Relaxed structures: Pnma YAlO3(001) on F-43m ZnS(110)

1 cell of YAlO3(001) on 2 of ZnS(110), with [100] along [001]; the film is strained by +3.2% and +1.2% in the plane and −1.4% along its normal. The learned potential PET-MAD placed the film on the substrate, for up to three pairs of terminations. DFT then relaxed up to 6 Å on each side of the interface, with the rest of the substrate held and the rest of the film rigid, and the same atoms of each slab alone.

The interface (14 Al, 42 O, 20 S, 14 Y and 20 Zn atoms), relaxed in r2SCAN+rVV10:
110
Lattice="0 5.3705 0 -7.595 0 0 0 0 50.4" pbc="T T F"
S -3.799 4.121 7.176
S -0.002 4.121 7.176
Zn -5.699 3.067 7.741
Zn -1.902 3.067 7.741
Zn -7.593 5.366 9.116
Zn -3.796 5.366 9.116
S -5.695 1.343 9.218
S -1.898 1.343 9.218
Zn -5.695 2.696 11.124
Zn -1.898 2.696 11.124
S -7.594 4.047 11.075
S -3.796 4.047 11.075
Zn -3.798 0 12.995
Zn 0 0 12.995
S -5.696 1.343 12.995
S -1.899 1.343 12.995
Zn -5.696 2.685 14.893
Zn -1.899 2.685 14.893
S -3.798 4.028 14.893
S 0 4.028 14.893
Zn -3.798 0 16.792
Zn 0 0 16.792
S -5.696 1.343 16.792
S -1.899 1.343 16.792
Zn -5.696 2.685 18.691
Zn -1.899 2.685 18.691
S -3.798 4.028 18.691
S 0 4.028 18.691
Zn -7.579 0.007 20.584
Zn -3.809 0.007 20.584
S -1.897 1.329 20.574
S -5.694 1.357 20.599
Zn -1.895 2.716 22.431
Zn -5.692 2.672 22.534
S -7.584 4.017 22.467
S -3.8 4.017 22.467
Zn -3.72 0.04 24.28
Zn -0.065 0.04 24.28
S -5.69 1.315 24.41
S -1.892 1.498 24.371
O -3.598 4.799 26.144
O -0.183 4.799 26.144
Y -5.688 0.299 26.983
Y -1.891 0.7 27.034
O -5.688 3.418 27.014
Al -7.571 3.357 27.221
Al -3.804 3.358 27.221
O -1.89 3.065 27.446
O -7.327 1.64 27.977
O -4.049 1.64 27.976
O -7.375 4.355 28.728
O -4.001 4.355 28.728
O -1.89 0.497 29.255
Y -5.688 2.996 29.517
Al -3.779 0.608 29.632
Al -0.002 0.608 29.633
Y -1.89 3.603 29.741
O -5.688 0.75 29.989
O -3.47 2.198 30.643
O -0.31 2.198 30.645
O -3.451 4.906 31.178
O -0.33 4.905 31.178
O -5.685 3.433 31.742
Y -1.892 0.916 32.085
Al -7.587 3.306 32.172
Al -3.789 3.305 32.171
Y -5.687 0.323 32.259
O -1.893 3.177 32.601
O -7.24 1.729 33.217
O -4.135 1.723 33.214
O -7.241 4.414 33.675
O -4.134 4.407 33.677
O -1.893 0.495 34.29
Y -5.685 3.008 34.632
Al -7.587 0.621 34.72
Al -3.79 0.619 34.72
Y -1.891 3.602 34.804
O -5.684 0.747 35.148
O -3.443 2.202 35.759
O -0.337 2.196 35.764
O -3.443 4.887 36.225
O -0.339 4.881 36.221
O -5.685 3.433 36.837
Y -1.892 0.916 37.18
Al -7.587 3.306 37.267
Al -3.789 3.305 37.265
Y -5.687 0.323 37.353
O -1.893 3.177 37.695
O -7.229 1.712 38.274
O -4.145 1.71 38.272
O -7.232 4.42 38.774
O -4.144 4.419 38.776
O -1.891 0.477 39.399
Y -5.688 3.026 39.724
Al -7.582 0.619 39.815
Al -3.793 0.618 39.816
Y -1.892 3.631 39.934
O -5.687 0.779 40.25
O -3.504 2.231 40.719
O -0.279 2.231 40.72
O -3.494 4.883 41.391
O -0.289 4.883 41.388
O -5.689 3.543 42.14
Al -3.752 3.176 42.255
Al -0.026 3.176 42.255
Y -1.889 0.943 42.42
Y -5.687 0.558 42.454
O -1.89 3.236 42.6
O -7.436 1.635 43.229
O -3.936 1.636 43.23

The strained slab of Pnma YAlO3(001) alone (14 Al, 42 O and 14 Y atoms), relaxed in r2SCAN+rVV10:
70
Lattice="0 5.3705 0 -7.595 0 0 0 0 30.24" pbc="T T F"
O -3.637 4.97 6.615
O -0.141 4.97 6.615
O -5.686 3.383 7.241
Y -5.686 0.3 7.41
Y -1.889 0.689 7.382
Al -7.552 3.442 7.592
Al -3.82 3.442 7.592
O -1.889 3.072 7.709
O -7.287 1.729 8.441
O -4.086 1.728 8.44
O -7.304 4.379 9.125
O -4.069 4.379 9.125
O -1.889 0.469 9.583
Y -5.686 2.979 9.913
Al -7.59 0.625 10.024
Al -3.783 0.625 10.024
Y -1.888 3.595 10.125
O -5.687 0.762 10.43
O -3.439 2.195 11.055
O -0.338 2.195 11.057
O -3.429 4.901 11.56
O -0.349 4.901 11.56
O -5.684 3.436 12.145
Y -1.89 0.919 12.488
Al -7.586 3.308 12.575
Al -3.788 3.307 12.573
Y -5.685 0.326 12.661
O -1.892 3.18 13.003
O -7.239 1.731 13.619
O -4.134 1.726 13.616
O -7.24 4.417 14.077
O -4.133 4.41 14.079
O -1.892 0.498 14.693
Y -5.684 3.011 15.034
Al -7.585 0.624 15.122
Al -3.788 0.622 15.123
Y -1.889 3.605 15.207
O -5.683 0.75 15.551
O -3.442 2.205 16.162
O -0.336 2.199 16.166
O -3.442 4.889 16.627
O -0.337 4.884 16.623
O -5.684 3.436 17.239
Y -1.89 0.919 17.582
Al -7.586 3.308 17.669
Al -3.788 3.307 17.667
Y -5.685 0.326 17.756
O -1.892 3.18 18.097
O -7.227 1.715 18.676
O -4.144 1.713 18.675
O -7.231 4.423 19.176
O -4.143 4.422 19.179
O -1.89 0.48 19.801
Y -5.687 3.029 20.127
Al -7.581 0.622 20.217
Al -3.792 0.621 20.218
Y -1.89 3.634 20.336
O -5.686 0.782 20.652
O -3.503 2.234 21.121
O -0.277 2.234 21.123
O -3.492 4.886 21.793
O -0.287 4.886 21.791
O -5.688 3.546 22.542
Al -3.751 3.179 22.657
Al -0.025 3.179 22.657
Y -1.887 0.946 22.823
Y -5.686 0.561 22.856
O -1.888 3.238 23.002
O -7.435 1.638 23.631
O -3.935 1.639 23.632

The interface (14 Al, 42 O, 20 S, 14 Y and 20 Zn atoms), relaxed in r2SCAN+rVV10:
110
Lattice="0 5.3705 0 -7.595 0 0 0 0 50.4" pbc="T T F"
S -3.799 4.121 7.047
S -0.002 4.121 7.047
Zn -5.699 3.067 7.612
Zn -1.902 3.067 7.612
Zn -7.593 5.366 8.987
Zn -3.796 5.366 8.987
S -5.695 1.343 9.089
S -1.898 1.343 9.089
S -7.594 4.047 10.946
S -3.796 4.047 10.946
Zn -5.695 2.696 10.995
Zn -1.898 2.696 10.995
Zn -3.798 0 12.866
Zn 0 0 12.866
S -5.696 1.343 12.866
S -1.899 1.343 12.866
Zn -5.696 2.685 14.764
Zn -1.899 2.685 14.764
S -3.798 4.028 14.764
S 0 4.028 14.764
Zn -3.798 0 16.663
Zn 0 0 16.663
S -5.696 1.343 16.663
S -1.899 1.343 16.663
Zn -5.696 2.685 18.562
Zn -1.899 2.685 18.562
S -3.798 4.028 18.562
S 0 4.028 18.562
Zn -3.782 0.075 20.4
S -5.731 1.325 20.433
S -1.86 1.355 20.479
Zn -0.014 5.31 20.514
S -3.773 4.004 22.192
Zn -5.673 2.73 22.272
Zn -1.912 2.672 22.407
S -0.01 4.035 22.509
S -5.562 1.396 24.124
Zn -7.574 0.34 24.202
Zn -3.937 5.09 24.17
S -2.087 1.296 24.3
O -4.238 3.834 25.586
O -7.296 0.578 26.274
Y -5.621 2.091 26.818
O -1.76 4.454 26.858
Y -1.697 1.384 26.988
Al -3.545 4.216 27.095
Al -7.549 4.501 27.3
O -5.784 4.147 27.585
O -3.438 2.649 27.968
O -0.252 2.74 28.002
O -3.483 0.092 28.432
O -0.294 0.091 28.778
O -5.638 1.562 29.128
Al -3.761 1.672 29.531
Y -1.884 4.066 29.523
Al -7.507 1.709 29.592
Y -5.644 4.709 29.689
O -1.855 1.845 29.993
O -7.197 3.287 30.615
O -4.054 3.294 30.581
O -4.055 0.596 31.062
O -7.167 0.642 31.152
O -1.82 4.528 31.693
Y -5.622 2.01 32.037
Al -7.519 4.399 32.122
Al -3.722 4.4 32.123
Y -1.822 1.417 32.21
O -5.623 4.272 32.552
O -3.375 2.823 33.168
O -0.27 2.817 33.165
O -3.376 0.138 33.626
O -0.269 0.131 33.628
O -5.623 1.589 34.241
Y -1.82 4.103 34.583
Al -7.52 1.713 34.671
Al -3.722 1.715 34.671
Y -5.621 4.696 34.756
O -1.819 1.841 35.099
O -7.173 3.297 35.711
O -4.067 3.291 35.715
O -7.173 0.611 36.176
O -4.069 0.605 36.172
O -1.82 4.528 36.788
Y -5.622 2.01 37.131
Al -7.519 4.399 37.216
Al -3.722 4.4 37.218
Y -1.822 1.417 37.305
O -5.623 4.272 37.646
O -0.296 2.82 38.247
O -3.38 2.839 38.287
O -3.339 0.154 38.68
O -0.266 0.121 38.779
O -5.676 1.599 39.293
Al -7.504 1.733 39.747
Al -3.739 1.726 39.755
Y -1.839 4.123 39.782
Y -5.603 4.639 39.84
O -1.787 1.821 40.246
O -7.209 3.306 40.755
O -3.997 3.222 40.905
O -4.228 0.543 41.025
O -7.179 0.558 41.558
O -1.895 4.541 42.128
Al -7.29 4.22 42.328
Al -3.745 4.826 42.341
Y -1.583 1.595 42.459
Y -5.42 1.961 42.462
O -5.433 4.248 42.772
O -7.556 2.76 43.318
O -3.553 1.026 43.352

The strained slab of Pnma YAlO3(001) alone (14 Al, 42 O and 14 Y atoms), relaxed in r2SCAN+rVV10:
70
Lattice="0 5.3705 0 -7.595 0 0 0 0 30.72" pbc="T T F"
O -7.49 0.681 6.723
O -3.89 2.414 6.691
O -2.01 4.56 7.257
Y -2.018 1.473 7.573
Y -5.86 1.836 7.571
Al -3.699 3.977 7.691
Al -0.144 4.592 7.71
O -5.558 4.271 7.899
O -0.265 2.882 8.476
O -3.22 2.901 9.012
O -3.458 0.216 9.116
O -0.238 0.133 9.278
O -5.66 1.619 9.782
Y -1.844 4.171 10.199
Y -5.603 4.686 10.249
Al -7.537 1.707 10.283
Al -3.708 1.711 10.274
O -1.771 1.834 10.728
O -7.185 3.317 11.245
O -4.107 3.286 11.347
O -4.066 0.597 11.736
O -7.149 0.614 11.778
O -1.823 4.535 12.385
Y -5.625 2.017 12.728
Al -7.522 4.406 12.814
Al -3.725 4.407 12.815
Y -1.825 1.424 12.902
O -5.626 4.278 13.244
O -3.378 2.83 13.86
O -0.274 2.824 13.857
O -3.379 0.145 14.317
O -0.273 0.138 14.32
O -5.626 1.596 14.933
Y -1.823 4.109 15.275
Al -7.523 1.72 15.363
Al -3.725 1.722 15.363
Y -5.624 4.703 15.447
O -1.823 1.848 15.791
O -7.177 3.303 16.402
O -4.07 3.297 16.407
O -7.176 0.617 16.868
O -4.072 0.612 16.864
O -1.823 4.535 17.48
Y -5.625 2.017 17.823
Al -7.522 4.406 17.908
Al -3.725 4.407 17.91
Y -1.825 1.424 17.997
O -5.626 4.278 18.338
O -0.299 2.827 18.939
O -3.383 2.845 18.979
O -3.342 0.16 19.372
O -0.27 0.128 19.471
O -5.68 1.606 19.985
Al -7.508 1.739 20.439
Al -3.743 1.733 20.447
Y -1.843 4.13 20.474
Y -5.606 4.646 20.532
O -1.791 1.828 20.938
O -7.213 3.312 21.447
O -4 3.229 21.597
O -4.231 0.549 21.716
O -7.182 0.565 22.25
O -1.899 4.548 22.82
Al -7.293 4.227 23.02
Al -3.748 4.832 23.033
Y -1.587 1.602 23.15
Y -5.423 1.968 23.153
O -5.436 4.255 23.463
O -3.556 1.033 24.044
O -7.56 2.766 24.01
